Relaxed structures from a DFT study of these cases:
- a 2-atom Ta cluster on bare monoclinic HfO2(-111)
- a single Ta adatom on bare monoclinic HfO2(-111)
- a 3-atom Ta cluster on bare monoclinic HfO2(-111)
- a 4-atom Ta cluster on bare monoclinic HfO2(-111)
- a 5-atom Ta cluster on bare monoclinic HfO2(-111)
- a 6-atom Ta cluster on bare monoclinic HfO2(-111)

They can include metastable forms and reference structures, such as a clean host or a free molecule. Learned potentials proposed many of the starting structures, and made any amorphous part.

A slab (Hf36O72Ta, net moment 1 μB), relaxed in r2SCAN+rVV10 with the first 36 atoms held:
109
Lattice="11.8704 0 0 -4.9449 11.0328 0 0 0 27.3" pbc="T T F"
O 7.924 3.174 2
O 2.319 6.852 2
O -3.286 10.529 2
O 10.59 0.416 2.448
O 4.985 4.093 2.448
O -0.62 7.771 2.448
O 4.385 0.5 2.553
O -1.22 4.177 2.553
O 5.045 7.855 2.553
O 8.164 0.628 2.949
Hf 9.442 2.306 2.904
O 2.559 4.306 2.949
Hf 3.837 5.984 2.904
O -3.046 7.983 2.949
Hf -1.768 9.662 2.904
O 1.771 1.988 3.136
O 8.036 5.665 3.136
O 2.431 9.343 3.136
Hf 3.79 2.556 3.16
Hf -1.815 6.234 3.16
Hf 4.451 9.911 3.16
Hf 6.25 0.095 3.445
Hf 0.579 0.316 3.425
Hf 0.645 3.772 3.445
Hf 6.844 3.994 3.425
Hf 6.91 7.45 3.445
Hf 1.239 7.671 3.425
O 5.826 2.098 3.943
O 0.221 5.776 3.943
O 6.486 9.454 3.943
O -0.571 2.208 4.154
O 5.695 5.886 4.154
O 0.09 9.564 4.154
O 8.513 3.06 4.492
O 2.908 6.738 4.492
O -2.697 10.416 4.492
O 3.735 2.904 5.139
O -1.871 6.588 5.122
O 4.404 10.254 5.127
O 6.639 0.181 5.497
O 1.036 3.852 5.502
O 7.299 7.537 5.499
O 0.23 0.268 5.73
O 6.492 3.944 5.738
O 0.886 7.627 5.732
Hf 5.48 2.034 6.032
Hf 6.151 9.372 6.029
Hf -0.121 5.709 6.056
O 4.217 0.43 6.183
O -1.394 4.103 6.175
O 4.874 7.784 6.194
Hf -0.28 2.25 6.27
Hf 5.983 5.929 6.282
Hf 0.368 9.6 6.278
Hf 8.541 3.546 6.499
Hf 2.926 7.179 6.481
Hf -2.672 10.904 6.487
O 9.644 1.676 6.576
O 4.047 5.344 6.579
O -1.558 9.038 6.602
Hf 8.384 0.098 6.717
Hf -2.819 7.423 6.75
Hf 2.754 3.773 6.771
O 2.443 9.181 7.022
O 1.762 1.847 7.053
O 8.016 5.519 7.053
O 7.216 1.917 7.28
O 1.623 5.608 7.274
O -3.98 9.289 7.273
O -1.142 6.522 7.622
O 5.181 10.243 7.634
O 4.511 2.867 7.665
O -0.261 2.738 8.277
O 6.007 6.422 8.297
O 0.459 10.138 8.301
O 8.824 3.558 8.61
O 3.249 7.271 8.615
O -2.335 10.945 8.6
O 3.094 11.026 8.815
O 2.427 3.702 8.871
O -3.194 7.369 8.862
Hf 2.217 9.089 9.189
Hf 1.409 1.829 9.345
Hf 7.61 1.99 9.331
Hf 7.661 5.448 9.345
O 0.76 7.55 9.316
Hf -3.614 9.377 9.32
Hf 2.034 5.733 9.437
O 0.243 0.14 9.589
Hf 4.475 3.222 9.627
O 6.486 3.76 9.627
Hf 5.158 10.614 9.598
Hf -1.216 6.884 9.672
O 0.075 5.173 9.799
Hf -0.598 10.834 9.817
O 5.736 1.396 9.941
Hf -1.194 3.5 9.863
Hf 5.088 7.149 9.909
O 6.379 8.852 9.876
O 9.474 1.597 10.216
O 3.978 5.236 10.162
O -1.78 9.057 10.246
O 3.28 1.662 10.317
O 9.49 5.307 10.345
O 3.976 9.095 10.293
O 0.325 2.622 10.774
O 6.608 6.273 10.788
O 0.924 9.673 10.876
Ta 0.909 7.831 11.452

A slab (Hf36O72Ta, net moment 1 μB), relaxed in r2SCAN+rVV10 with the first 36 atoms held:
109
Lattice="11.8704 0 0 -4.9449 11.0328 0 0 0 27.3" pbc="T T F"
O 7.924 3.174 2
O 2.319 6.852 2
O -3.286 10.529 2
O 10.59 0.416 2.448
O 4.985 4.093 2.448
O -0.62 7.771 2.448
O 4.385 0.5 2.553
O -1.22 4.177 2.553
O 5.045 7.855 2.553
O 8.164 0.628 2.949
Hf 9.442 2.306 2.904
O 2.559 4.306 2.949
Hf 3.837 5.984 2.904
O -3.046 7.983 2.949
Hf -1.768 9.662 2.904
O 1.771 1.988 3.136
O 8.036 5.665 3.136
O 2.431 9.343 3.136
Hf 3.79 2.556 3.16
Hf -1.815 6.234 3.16
Hf 4.451 9.911 3.16
Hf 6.25 0.095 3.445
Hf 0.579 0.316 3.425
Hf 0.645 3.772 3.445
Hf 6.844 3.994 3.425
Hf 6.91 7.45 3.445
Hf 1.239 7.671 3.425
O 5.826 2.098 3.943
O 0.221 5.776 3.943
O 6.486 9.454 3.943
O -0.571 2.208 4.154
O 5.695 5.886 4.154
O 0.09 9.564 4.154
O 8.513 3.06 4.492
O 2.908 6.738 4.492
O -2.697 10.416 4.492
O 3.732 2.902 5.128
O -1.86 6.574 5.129
O 4.388 10.272 5.13
O 6.645 0.172 5.496
O 1.028 3.855 5.494
O 7.3 7.524 5.497
O 0.236 0.273 5.725
O 6.483 3.939 5.736
O 0.898 7.63 5.744
Hf 5.501 2.017 6.045
Hf -0.12 5.696 6.03
Hf 6.131 9.392 6.024
O 4.217 0.428 6.175
O -1.402 4.114 6.225
O 4.875 7.784 6.174
Hf -0.285 2.243 6.266
Hf 5.979 5.916 6.273
Hf 0.388 9.607 6.278
Hf 8.51 3.502 6.512
Hf 2.939 7.232 6.501
Hf -2.662 10.889 6.481
O 9.655 1.684 6.582
O 4.035 5.353 6.584
O -1.555 9.023 6.6
Hf 2.767 3.76 6.734
Hf -2.84 7.429 6.725
Hf 8.375 0.112 6.79
O 1.782 1.825 7.055
O 8.032 5.495 7.053
O 2.433 9.222 7.086
O 7.211 1.911 7.279
O 1.609 5.597 7.275
O -3.982 9.284 7.252
O 4.477 2.875 7.641
O 5.173 10.237 7.612
O -1.079 6.547 7.652
O -0.174 2.769 8.248
O 6.014 6.423 8.28
O 0.418 10.143 8.279
O 3.251 7.235 8.595
O -2.366 10.949 8.614
O 8.82 3.518 8.679
O 2.398 3.696 8.849
O -3.176 7.382 8.794
O 8.124 0.081 8.936
Hf 1.398 1.738 9.277
Hf 7.651 5.475 9.335
Hf 2.017 5.714 9.318
Hf -3.585 9.348 9.299
Hf 2.085 9.185 9.352
O 0.25 0.069 9.535
O 0.895 7.533 9.528
Hf 7.546 2.033 9.563
Hf 4.414 3.241 9.604
O 6.421 3.823 9.562
Hf -1.119 7.002 9.597
Hf 5.175 10.422 9.632
Hf -1.221 3.749 9.677
O 5.608 1.507 9.825
Hf 5.06 7.109 9.889
O 6.415 8.766 9.884
Hf -0.537 10.854 9.866
O 0.165 5.256 10.014
O 3.86 5.293 10.234
O -2.333 5.483 10.246
O -1.724 8.974 10.211
O 3.183 1.709 10.339
O 3.925 8.938 10.343
O 0.057 2.421 10.815
O 6.591 6.242 10.784
O 0.979 9.98 10.768
O 8.259 1.855 11.433
Ta 10.136 1.768 11.486

A slab (Hf36O72Ta, net moment 1 μB), relaxed in PBEsol with the first 36 atoms held:
109
Lattice="11.8704 0 0 -4.9449 11.0328 0 0 0 27.3" pbc="T T F"
O 7.924 3.174 2
O 2.319 6.852 2
O -3.286 10.529 2
O 10.59 0.416 2.448
O 4.985 4.093 2.448
O -0.62 7.771 2.448
O 4.385 0.5 2.553
O -1.22 4.177 2.553
O 5.045 7.855 2.553
O 8.164 0.628 2.949
Hf 9.442 2.306 2.904
O 2.559 4.306 2.949
Hf 3.837 5.984 2.904
O -3.046 7.983 2.949
Hf -1.768 9.662 2.904
O 1.771 1.988 3.136
O 8.036 5.665 3.136
O 2.431 9.343 3.136
Hf 3.79 2.556 3.16
Hf -1.815 6.234 3.16
Hf 4.451 9.911 3.16
Hf 6.25 0.095 3.445
Hf 0.579 0.316 3.425
Hf 0.645 3.772 3.445
Hf 6.844 3.994 3.425
Hf 6.91 7.45 3.445
Hf 1.239 7.671 3.425
O 5.826 2.098 3.943
O 0.221 5.776 3.943
O 6.486 9.454 3.943
O -0.571 2.208 4.154
O 5.695 5.886 4.154
O 0.09 9.564 4.154
O 8.513 3.06 4.492
O 2.908 6.738 4.492
O -2.697 10.416 4.492
O 3.734 2.897 5.138
O -1.872 6.588 5.121
O 4.402 10.256 5.127
O 6.638 0.182 5.497
O 1.034 3.854 5.498
O 7.297 7.537 5.497
O 0.229 0.27 5.725
O 6.493 3.942 5.734
O 0.885 7.626 5.728
Hf 5.479 2.028 6.025
Hf -0.128 5.706 6.049
Hf 6.147 9.367 6.022
O 4.216 0.427 6.187
O -1.401 4.099 6.157
O 4.87 7.782 6.184
Hf -0.279 2.255 6.266
Hf 5.984 5.931 6.279
Hf 0.371 9.601 6.281
Hf 8.536 3.545 6.5
Hf 2.919 7.18 6.477
Hf -2.679 10.902 6.484
O 9.65 1.677 6.592
O 4.047 5.344 6.576
O -1.557 9.039 6.606
Hf 8.384 0.099 6.723
Hf 2.755 3.774 6.767
Hf -2.817 7.424 6.752
O 2.439 9.181 7.018
O 1.751 1.847 7.052
O 8.01 5.517 7.051
O 7.218 1.913 7.279
O 1.622 5.603 7.269
O -3.98 9.291 7.262
O -1.147 6.51 7.617
O 5.173 10.235 7.63
O 4.511 2.866 7.657
O -0.241 2.808 8.268
O 6.009 6.434 8.292
O 0.453 10.126 8.314
O 8.822 3.561 8.612
O 3.266 7.27 8.603
O -2.337 10.956 8.596
O 3.089 11.022 8.82
O 2.432 3.7 8.866
O -3.207 7.378 8.856
Hf 2.217 9.07 9.19
Hf 1.407 1.831 9.332
Hf 7.613 1.989 9.329
Hf 7.661 5.446 9.336
O 0.75 7.536 9.268
Hf -3.624 9.385 9.311
Hf 2.061 5.73 9.41
O 0.227 0.149 9.548
Hf 4.477 3.214 9.618
O 6.485 3.753 9.626
Hf 5.149 10.614 9.59
Hf -1.227 6.904 9.67
Hf -0.616 10.831 9.817
O 5.734 1.389 9.949
Hf -1.184 3.518 9.864
O 0.109 5.222 9.934
Hf 5.09 7.152 9.906
O 6.378 8.863 9.902
O 9.482 1.603 10.203
O 3.984 5.233 10.153
O 3.275 1.665 10.309
O -2.377 5.311 10.329
O -1.812 9.081 10.252
O 3.978 9.087 10.288
O 0.317 2.609 10.766
O 6.607 6.265 10.782
O 0.886 9.62 10.895
Ta 0.887 7.779 11.368

A slab (Hf36O72Ta, net moment 1 μB), relaxed in rev-vdW-DF2 with the first 36 atoms held:
109
Lattice="11.8704 0 0 -4.9449 11.0328 0 0 0 27.3" pbc="T T F"
O 7.924 3.174 2
O 2.319 6.852 2
O -3.286 10.529 2
O 10.59 0.416 2.448
O 4.985 4.093 2.448
O -0.62 7.771 2.448
O 4.385 0.5 2.553
O -1.22 4.177 2.553
O 5.045 7.855 2.553
O 8.164 0.628 2.949
Hf 9.442 2.306 2.904
O 2.559 4.306 2.949
Hf 3.837 5.984 2.904
O -3.046 7.983 2.949
Hf -1.768 9.662 2.904
O 1.771 1.988 3.136
O 8.036 5.665 3.136
O 2.431 9.343 3.136
Hf 3.79 2.556 3.16
Hf -1.815 6.234 3.16
Hf 4.451 9.911 3.16
Hf 6.25 0.095 3.445
Hf 0.579 0.316 3.425
Hf 0.645 3.772 3.445
Hf 6.844 3.994 3.425
Hf 6.91 7.45 3.445
Hf 1.239 7.671 3.425
O 5.826 2.098 3.943
O 0.221 5.776 3.943
O 6.486 9.454 3.943
O -0.571 2.208 4.154
O 5.695 5.886 4.154
O 0.09 9.564 4.154
O 8.513 3.06 4.492
O 2.908 6.738 4.492
O -2.697 10.416 4.492
O -1.876 6.589 5.136
O 4.399 10.255 5.142
O 3.731 2.902 5.152
O 6.642 0.183 5.51
O 1.039 3.853 5.514
O 7.302 7.538 5.512
O 0.225 0.266 5.748
O 0.882 7.624 5.747
O 6.49 3.94 5.755
Hf 5.478 2.032 6.047
Hf 6.148 9.37 6.045
Hf -0.126 5.708 6.072
O 4.212 0.427 6.203
O -1.402 4.098 6.184
O 4.868 7.78 6.21
Hf -0.279 2.254 6.293
Hf 5.986 5.931 6.305
Hf 0.37 9.601 6.3
Hf 8.533 3.539 6.522
Hf 2.918 7.173 6.498
Hf -2.681 10.896 6.506
O 9.646 1.671 6.608
O 4.047 5.338 6.599
O -1.559 9.035 6.624
Hf 8.381 0.09 6.75
Hf 2.753 3.765 6.798
Hf -2.818 7.415 6.782
O 2.437 9.177 7.05
O 1.756 1.842 7.081
O 8.011 5.514 7.082
O 7.209 1.908 7.319
O 1.616 5.598 7.307
O -3.988 9.282 7.305
O 4.514 2.855 7.703
O -1.145 6.501 7.66
O 5.175 10.224 7.675
O -0.256 2.773 8.316
O 6.002 6.421 8.34
O 0.445 10.127 8.348
O 8.828 3.556 8.648
O 3.264 7.265 8.645
O -2.336 10.948 8.634
O 2.428 3.695 8.912
O -3.201 7.367 8.906
O 3.088 11.016 8.862
Hf 2.206 9.069 9.233
O 0.752 7.535 9.331
Hf 1.403 1.825 9.392
Hf 7.609 1.984 9.381
Hf 7.661 5.444 9.395
Hf -3.626 9.376 9.366
Hf 2.046 5.728 9.473
O 0.225 0.142 9.62
Hf 4.472 3.209 9.679
O 6.482 3.752 9.682
Hf -1.219 6.894 9.733
Hf 5.143 10.604 9.651
Hf -1.197 3.502 9.927
O 0.093 5.191 9.941
Hf -0.615 10.822 9.877
O 5.735 1.379 10.011
Hf 5.084 7.141 9.969
O 6.37 8.85 9.953
O 3.976 5.227 10.232
O 9.469 1.596 10.281
O -1.813 9.071 10.323
O 3.27 1.653 10.383
O 9.488 5.302 10.412
O 3.958 9.08 10.368
O 0.32 2.604 10.838
O 6.612 6.264 10.853
O 0.897 9.616 10.955
Ta 0.909 7.781 11.493

A slab (Hf36O72Ta2), relaxed in r2SCAN+rVV10 with the first 36 atoms held:
110
Lattice="11.8704 0 0 -4.9449 11.0328 0 0 0 27.3" pbc="T T F"
O 7.924 3.174 2
O 2.319 6.852 2
O -3.286 10.529 2
O 10.59 0.416 2.448
O 4.985 4.093 2.448
O -0.62 7.771 2.448
O 4.385 0.5 2.553
O -1.22 4.177 2.553
O 5.045 7.855 2.553
O 8.164 0.628 2.949
Hf 9.442 2.306 2.904
O 2.559 4.306 2.949
Hf 3.837 5.984 2.904
O -3.046 7.983 2.949
Hf -1.768 9.662 2.904
O 1.771 1.988 3.136
O 8.036 5.665 3.136
O 2.431 9.343 3.136
Hf 3.79 2.556 3.16
Hf -1.815 6.234 3.16
Hf 4.451 9.911 3.16
Hf 6.25 0.095 3.445
Hf 0.579 0.316 3.425
Hf 0.645 3.772 3.445
Hf 6.844 3.994 3.425
Hf 6.91 7.45 3.445
Hf 1.239 7.671 3.425
O 5.826 2.098 3.943
O 0.221 5.776 3.943
O 6.486 9.454 3.943
O -0.571 2.208 4.154
O 5.695 5.886 4.154
O 0.09 9.564 4.154
O 8.513 3.06 4.492
O 2.908 6.738 4.492
O -2.697 10.416 4.492
O 3.747 2.91 5.126
O -1.873 6.585 5.14
O 4.404 10.267 5.12
O 6.638 0.184 5.496
O 1.028 3.872 5.492
O 7.308 7.534 5.505
O 0.211 0.26 5.733
O 6.5 3.949 5.737
O 0.886 7.62 5.735
Hf 5.482 2.022 6.033
Hf -0.131 5.713 6.027
Hf 6.164 9.376 6.044
O 4.874 7.778 6.147
O 4.219 0.427 6.186
O -1.401 4.107 6.173
Hf -0.302 2.245 6.255
Hf 5.988 5.931 6.274
Hf 0.372 9.601 6.285
Hf 8.537 3.547 6.504
Hf 2.941 7.226 6.493
Hf -2.677 10.863 6.49
O 9.65 1.668 6.616
O 4.052 5.356 6.593
O -1.558 9.024 6.574
Hf 8.369 0.071 6.723
Hf 2.776 3.782 6.718
Hf -2.849 7.46 6.793
O 1.762 1.844 6.969
O 2.416 9.195 7.034
O 8.032 5.52 7.071
O 7.217 1.932 7.28
O 1.619 5.601 7.276
O -3.97 9.289 7.292
O 4.507 2.882 7.641
O 5.086 10.137 7.616
O -1.093 6.548 7.659
O -0.229 2.825 8.27
O 6.037 6.493 8.27
O 0.411 10.064 8.305
O 8.851 3.562 8.633
O 3.24 7.253 8.609
O -2.31 11.008 8.596
O 8.025 0.019 8.827
O 2.439 3.668 8.814
O -3.174 7.402 8.889
O 0.1 0.197 9.148
Hf 1.425 1.757 9.126
Hf 7.592 2.01 9.324
Hf 7.696 5.509 9.347
Hf 2.021 5.677 9.324
Hf 2.097 9.118 9.319
Hf -3.556 9.491 9.473
Hf 4.489 3.264 9.609
O 6.483 3.822 9.581
Hf -1.116 6.894 9.62
O 0.905 7.443 9.619
Hf 5.116 10.608 9.562
O 5.659 1.494 9.842
Hf -1.201 3.469 9.87
O 0.141 5.099 9.915
Hf 5.106 7.209 9.867
O 6.399 8.925 9.923
Hf -0.497 10.755 9.948
O -1.584 8.899 10.124
O 9.479 1.613 10.213
O 3.897 5.288 10.197
O -2.315 5.334 10.319
O 3.943 9.038 10.296
O 3.234 1.816 10.517
O 6.601 6.301 10.77
O 1.062 9.943 10.787
O 0.301 2.424 10.856
Ta 1.729 1.183 11.76
Ta 2.112 0.78 13.953

A slab (Hf36O72Ta2), relaxed in r2SCAN+rVV10 with the first 36 atoms held:
110
Lattice="11.8704 0 0 -4.9449 11.0328 0 0 0 27.3" pbc="T T F"
O 7.924 3.174 2
O 2.319 6.852 2
O -3.286 10.529 2
O 10.59 0.416 2.448
O 4.985 4.093 2.448
O -0.62 7.771 2.448
O 4.385 0.5 2.553
O -1.22 4.177 2.553
O 5.045 7.855 2.553
O 8.164 0.628 2.949
Hf 9.442 2.306 2.904
O 2.559 4.306 2.949
Hf 3.837 5.984 2.904
O -3.046 7.983 2.949
Hf -1.768 9.662 2.904
O 1.771 1.988 3.136
O 8.036 5.665 3.136
O 2.431 9.343 3.136
Hf 3.79 2.556 3.16
Hf -1.815 6.234 3.16
Hf 4.451 9.911 3.16
Hf 6.25 0.095 3.445
Hf 0.579 0.316 3.425
Hf 0.645 3.772 3.445
Hf 6.844 3.994 3.425
Hf 6.91 7.45 3.445
Hf 1.239 7.671 3.425
O 5.826 2.098 3.943
O 0.221 5.776 3.943
O 6.486 9.454 3.943
O -0.571 2.208 4.154
O 5.695 5.886 4.154
O 0.09 9.564 4.154
O 8.513 3.06 4.492
O 2.908 6.738 4.492
O -2.697 10.416 4.492
O 3.733 2.883 5.136
O -1.877 6.565 5.126
O 4.393 10.246 5.127
O 6.638 0.192 5.501
O 1.032 3.85 5.505
O 7.287 7.512 5.493
O 0.225 0.271 5.73
O 6.489 3.935 5.718
O 0.89 7.62 5.742
Hf 5.477 2.02 6.034
Hf -0.137 5.715 6.045
Hf 6.168 9.373 6.038
O 4.213 0.434 6.221
O -1.384 4.094 6.207
O 4.884 7.778 6.24
Hf -0.28 2.232 6.274
Hf 5.958 5.912 6.251
Hf 0.386 9.609 6.294
Hf 8.551 3.519 6.467
O 4.018 5.341 6.539
Hf 2.925 7.213 6.498
Hf -2.684 10.865 6.521
O 9.637 1.678 6.578
O -1.542 9.035 6.573
Hf 8.37 0.069 6.74
Hf 2.76 3.752 6.745
Hf -2.821 7.476 6.749
O 7.998 5.5 7.022
O 2.438 9.187 7.047
O 1.767 1.828 7.062
O -3.973 9.274 7.228
O 7.229 1.943 7.29
O 1.61 5.598 7.297
O -1.117 6.54 7.632
O 5.162 10.263 7.614
O 4.533 2.912 7.651
O -0.261 2.648 8.311
O 5.942 6.252 8.325
O 0.449 10.127 8.284
O 8.839 3.641 8.633
O 3.252 7.209 8.621
O -2.419 10.922 8.669
O 8.04 0.016 8.846
O 2.426 3.679 8.84
O -3.205 7.312 8.794
Hf 7.686 5.402 9.145
Hf 1.441 1.709 9.332
Hf 7.613 2.024 9.332
Hf 1.992 5.666 9.345
Hf 2.017 9.159 9.377
Hf -3.636 9.324 9.507
O 0.163 0.086 9.63
Hf 4.471 3.26 9.616
O 6.258 8.773 9.621
Hf 5.106 10.55 9.582
O 6.501 3.838 9.703
Hf -1.118 6.859 9.684
O 0.92 7.43 9.66
O 0.048 5.098 9.85
Hf 5.011 7.167 9.846
O 5.723 1.525 9.852
Hf -1.133 3.364 9.918
O -1.415 8.914 9.892
Hf -0.55 10.911 9.892
O 9.462 1.623 10.232
O 3.295 1.743 10.313
O 3.878 5.294 10.268
O 3.904 9.009 10.335
O 9.371 5.381 10.54
O 0.365 2.534 10.801
O 6.766 6.449 10.826
O 0.984 9.992 10.804
Ta 8.527 6.802 11.776
Ta -2.034 8.839 11.832

A slab (Hf36O72Ta2), relaxed in r2SCAN+rVV10 with the first 36 atoms held:
110
Lattice="11.8704 0 0 -4.9449 11.0328 0 0 0 27.3" pbc="T T F"
O 7.924 3.174 2
O 2.319 6.852 2
O -3.286 10.529 2
O 10.59 0.416 2.448
O 4.985 4.093 2.448
O -0.62 7.771 2.448
O 4.385 0.5 2.553
O -1.22 4.177 2.553
O 5.045 7.855 2.553
O 8.164 0.628 2.949
Hf 9.442 2.306 2.904
O 2.559 4.306 2.949
Hf 3.837 5.984 2.904
O -3.046 7.983 2.949
Hf -1.768 9.662 2.904
O 1.771 1.988 3.136
O 8.036 5.665 3.136
O 2.431 9.343 3.136
Hf 3.79 2.556 3.16
Hf -1.815 6.234 3.16
Hf 4.451 9.911 3.16
Hf 6.25 0.095 3.445
Hf 0.579 0.316 3.425
Hf 0.645 3.772 3.445
Hf 6.844 3.994 3.425
Hf 6.91 7.45 3.445
Hf 1.239 7.671 3.425
O 5.826 2.098 3.943
O 0.221 5.776 3.943
O 6.486 9.454 3.943
O -0.571 2.208 4.154
O 5.695 5.886 4.154
O 0.09 9.564 4.154
O 8.513 3.06 4.492
O 2.908 6.738 4.492
O -2.697 10.416 4.492
O 3.752 2.914 5.126
O -1.875 6.577 5.147
O 4.398 10.271 5.112
O 6.635 0.19 5.497
O 1.029 3.874 5.492
O 7.305 7.515 5.502
O 0.203 0.261 5.727
O 6.51 3.959 5.737
O 0.887 7.617 5.743
Hf 5.488 2.022 6.027
Hf -0.131 5.716 6.029
Hf 6.163 9.371 6.04
O 4.868 7.777 6.149
O 4.227 0.43 6.201
O -1.391 4.103 6.181
Hf -0.299 2.238 6.251
Hf 5.988 5.931 6.273
Hf 0.371 9.605 6.31
Hf 8.547 3.555 6.507
Hf 2.936 7.231 6.496
Hf -2.679 10.849 6.484
O 9.651 1.672 6.612
O 4.046 5.357 6.598
O -1.558 9.012 6.553
Hf 8.365 0.073 6.711
Hf 2.773 3.778 6.714
Hf -2.849 7.471 6.804
O 1.769 1.837 6.951
O 2.411 9.203 7.04
O 8.041 5.527 7.106
O -3.976 9.277 7.243
O 7.224 1.948 7.277
O 1.613 5.592 7.288
O 4.52 2.893 7.635
O 5.062 10.138 7.596
O -1.079 6.541 7.682
O -0.221 2.793 8.289
O 6.034 6.487 8.268
O 0.35 9.984 8.34
O 8.9 3.551 8.639
O 3.215 7.241 8.615
O -2.28 10.977 8.572
O 8.014 0.033 8.822
O 2.448 3.65 8.819
O -3.109 7.463 8.924
O 0.074 0.182 9.101
Hf 1.444 1.714 9.109
Hf 7.625 2.027 9.314
Hf 2.022 5.663 9.327
Hf 2.034 9.134 9.349
Hf 7.701 5.546 9.358
Hf -3.636 9.558 9.522
Hf 5.075 10.591 9.541
Hf 4.521 3.308 9.583
O 6.513 3.858 9.554
Hf -1.102 6.837 9.647
O 0.899 7.42 9.715
O 5.699 1.549 9.85
Hf 5.082 7.226 9.846
O 6.323 8.91 9.81
Hf -1.169 3.399 9.89
O 0.141 5.059 9.932
Hf -0.511 10.908 10.003
O 9.489 1.604 10.241
O 3.895 5.28 10.198
O -2.308 5.318 10.338
O 3.907 9.043 10.305
O -1.602 8.88 10.43
O 3.309 1.815 10.515
O 6.59 6.337 10.768
O 1.067 10.016 10.8
O 0.397 2.295 10.874
Ta 1.934 0.951 11.674
Ta -2.335 9.649 12.13

A slab (Hf36O72Ta2, net moment 2 μB), relaxed in r2SCAN+rVV10 with the first 36 atoms held:
110
Lattice="11.8704 0 0 -4.9449 11.0328 0 0 0 27.3" pbc="T T F"
O 7.924 3.174 2
O 2.319 6.852 2
O -3.286 10.529 2
O 10.59 0.416 2.448
O 4.985 4.093 2.448
O -0.62 7.771 2.448
O 4.385 0.5 2.553
O -1.22 4.177 2.553
O 5.045 7.855 2.553
O 8.164 0.628 2.949
Hf 9.442 2.306 2.904
O 2.559 4.306 2.949
Hf 3.837 5.984 2.904
O -3.046 7.983 2.949
Hf -1.768 9.662 2.904
O 1.771 1.988 3.136
O 8.036 5.665 3.136
O 2.431 9.343 3.136
Hf 3.79 2.556 3.16
Hf -1.815 6.234 3.16
Hf 4.451 9.911 3.16
Hf 6.25 0.095 3.445
Hf 0.579 0.316 3.425
Hf 0.645 3.772 3.445
Hf 6.844 3.994 3.425
Hf 6.91 7.45 3.445
Hf 1.239 7.671 3.425
O 5.826 2.098 3.943
O 0.221 5.776 3.943
O 6.486 9.454 3.943
O -0.571 2.208 4.154
O 5.695 5.886 4.154
O 0.09 9.564 4.154
O 8.513 3.06 4.492
O 2.908 6.738 4.492
O -2.697 10.416 4.492
O 3.733 2.887 5.132
O -1.885 6.56 5.138
O 4.408 10.258 5.119
O 6.634 0.182 5.497
O 1.032 3.851 5.502
O 7.3 7.522 5.501
O 0.222 0.262 5.744
O 6.496 3.953 5.731
O 0.9 7.63 5.734
Hf 5.482 2.024 6.027
Hf 6.174 9.368 6.039
Hf -0.146 5.725 6.057
O 4.232 0.426 6.245
O -1.392 4.111 6.203
O 4.869 7.787 6.188
Hf -0.272 2.242 6.276
Hf 5.983 5.928 6.269
Hf 0.35 9.604 6.311
Hf 8.541 3.554 6.499
Hf 2.933 7.199 6.464
O -1.575 9.023 6.502
Hf -2.683 10.867 6.514
O 9.653 1.68 6.58
O 4.03 5.357 6.578
Hf 8.392 0.105 6.689
Hf 2.757 3.753 6.736
Hf -2.812 7.449 6.788
O 2.44 9.209 7.024
O 1.776 1.825 7.065
O 8.011 5.523 7.085
O 7.213 1.923 7.266
O 1.611 5.601 7.286
O -3.986 9.26 7.285
O 4.522 2.911 7.63
O 5.135 10.203 7.623
O -1.05 6.618 7.663
O -0.242 2.751 8.272
O 5.981 6.429 8.288
O 0.345 9.88 8.382
O 8.81 3.538 8.599
O 3.125 7.279 8.604
O -2.28 10.825 8.584
O 8.019 0.001 8.795
O 2.424 3.693 8.829
O -3.143 7.377 8.883
Hf 2.181 9.147 9.16
Hf 7.58 1.998 9.316
Hf 7.651 5.458 9.338
Hf 1.998 5.652 9.339
O 0.167 0.156 9.409
Hf 1.41 1.773 9.355
Hf -3.614 9.39 9.461
Hf 4.466 3.243 9.589
O 6.484 3.794 9.641
Hf 5.131 10.602 9.575
O 5.667 1.469 9.829
O 0.092 5.124 9.828
Hf -1.242 6.776 9.782
Hf -1.205 3.426 9.861
Hf 5.076 7.166 9.884
O 6.343 8.874 9.896
Hf -0.658 10.869 10.002
O 1.023 7.468 10.073
O 9.456 1.582 10.203
O 3.87 5.311 10.197
O 3.269 1.763 10.296
O 9.467 5.223 10.35
O 3.925 9.043 10.285
O 0.309 2.557 10.774
O 6.58 6.299 10.777
O 1.195 10.107 10.8
O -2.527 10.331 11.036
Ta 0.512 8.533 11.693
Ta -1.902 8.701 11.889
